Relaxed structures: NaAg3HfS4

In NaAg3HfS4, a fraction x of the Ag atoms was replaced by Li. Every composition used one cell of 9 atoms with 3 of these sites, and the atoms and the lattice relaxed.

NaAg3HfS4 (P-43m), relaxed in AM05 (VASP):
{"group": "P-43m", "cell": {"a": 6.047}, "sites": [["Ag", "3c", 0, 0.5, 0.5], ["Hf", "1b", 0.5, 0.5, 0.5], ["Na", "1a", 0, 0, 0], ["S", "4e", 0.2711, 0.2711, 0.2711]]}

NaAg3HfS4 (P-43m), relaxed in vdW-DF3-opt1 (Quantum ESPRESSO):
{"group": "P-43m", "cell": {"a": 6.031}, "sites": [["Ag", "3c", 0, 0.5, 0.5], ["Hf", "1b", 0.5, 0.5, 0.5], ["Na", "1a", 0, 0, 0], ["S", "4e", 0.2687, 0.2687, 0.2687]]}

NaAg3HfS4 (P-43m), relaxed in r2SCAN+D3(BJ) (our DFT code):
{"group": "P-43m", "cell": {"a": 6.053}, "sites": [["Ag", "3c", 0, 0.5, 0.5], ["Hf", "1b", 0.5, 0.5, 0.5], ["Na", "1a", 0, 0, 0], ["S", "4e", 0.2698, 0.2698, 0.2698]]}

NaLiAg2HfS4 (P-42m), relaxed in PBEsol (our DFT code):
{"group": "P-42m", "cell": {"a": 5.964, "c": 6.076}, "sites": [["Ag", "2f", 0, 0.5, 0.5], ["Hf", "1b", 0.5, 0.5, 0.5], ["Li", "1d", 0.5, 0.5, 0], ["Na", "1a", 0, 0, 0], ["S", "4n", 0.2744, 0.2744, 0.7365]]}

NaLiAg2HfS4 (P-42m), relaxed in AM05 (VASP):
{"group": "P-42m", "cell": {"a": 5.987, "c": 6.143}, "sites": [["Ag", "2f", 0, 0.5, 0.5], ["Hf", "1b", 0.5, 0.5, 0.5], ["Li", "1d", 0.5, 0.5, 0], ["Na", "1a", 0, 0, 0], ["S", "4n", 0.2753, 0.2753, 0.2668]]}

NaLiAg2HfS4 (P-42m), relaxed in vdW-DF3-opt1 (Quantum ESPRESSO):
{"group": "P-42m", "cell": {"a": 5.974, "c": 6.044}, "sites": [["Ag", "2f", 0, 0.5, 0.5], ["Hf", "1b", 0.5, 0.5, 0.5], ["Li", "1d", 0.5, 0.5, 0], ["Na", "1a", 0, 0, 0], ["S", "4n", 0.2749, 0.2749, 0.2592]]}

NaLiAg2HfS4 (P-42m), relaxed in r2SCAN+D3(BJ) (our DFT code):
{"group": "P-42m", "cell": {"a": 5.998, "c": 6.029}, "sites": [["Ag", "2f", 0, 0.5, 0.5], ["Hf", "1b", 0.5, 0.5, 0.5], ["Li", "1d", 0.5, 0.5, 0], ["Na", "1a", 0, 0, 0], ["S", "4n", 0.2762, 0.2762, 0.7413]]}

NaLi2AgHfS4 (P-42m), relaxed in r2SCAN (our DFT code):
{"group": "P-42m", "cell": {"a": 6.072, "c": 5.985}, "sites": [["Ag", "1d", 0.5, 0.5, 0], ["Hf", "1b", 0.5, 0.5, 0.5], ["Li", "2f", 0, 0.5, 0.5], ["Na", "1a", 0, 0, 0], ["S", "4n", 0.2682, 0.2682, 0.283]]}

NaLi2AgHfS4 (P-42m), relaxed in PBEsol (our DFT code):
{"group": "P-42m", "cell": {"a": 6.04, "c": 5.902}, "sites": [["Ag", "1d", 0.5, 0.5, 0], ["Hf", "1b", 0.5, 0.5, 0.5], ["Li", "2f", 0, 0.5, 0.5], ["Na", "1a", 0, 0, 0], ["S", "4n", 0.2686, 0.2686, 0.2791]]}

NaLi2AgHfS4 (P-42m), relaxed in r2SCAN+D3(BJ) (our DFT code):
{"group": "P-42m", "cell": {"a": 6.003, "c": 5.943}, "sites": [["Ag", "1d", 0.5, 0.5, 0], ["Hf", "1b", 0.5, 0.5, 0.5], ["Li", "2f", 0, 0.5, 0.5], ["Na", "1a", 0, 0, 0], ["S", "4n", 0.2657, 0.2657, 0.2822]]}

NaLi3HfS4 (P-43m), relaxed in PBEsol (our DFT code):
{"group": "P-43m", "cell": {"a": 5.994}, "sites": [["Hf", "1b", 0.5, 0.5, 0.5], ["Li", "3c", 0, 0.5, 0.5], ["Na", "1a", 0, 0, 0], ["S", "4e", 0.2734, 0.2734, 0.2734]]}

NaLi3HfS4 (P-43m), relaxed in AM05 (VASP):
{"group": "P-43m", "cell": {"a": 6.05}, "sites": [["Hf", "1b", 0.5, 0.5, 0.5], ["Li", "3c", 0, 0.5, 0.5], ["Na", "1a", 0, 0, 0], ["S", "4e", 0.2755, 0.2755, 0.2755]]}

NaLi3HfS4 (P-43m), relaxed in vdW-DF3-opt1 (Quantum ESPRESSO):
{"group": "P-43m", "cell": {"a": 5.977}, "sites": [["Hf", "1b", 0.5, 0.5, 0.5], ["Li", "3c", 0, 0.5, 0.5], ["Na", "1a", 0, 0, 0], ["S", "4e", 0.2721, 0.2721, 0.2721]]}

NaLi3HfS4 (P-43m), relaxed in r2SCAN+D3(BJ) (our DFT code):
{"group": "P-43m", "cell": {"a": 5.97}, "sites": [["Hf", "1b", 0.5, 0.5, 0.5], ["Li", "3c", 0, 0.5, 0.5], ["Na", "1a", 0, 0, 0], ["S", "4e", 0.2722, 0.2722, 0.2722]]}
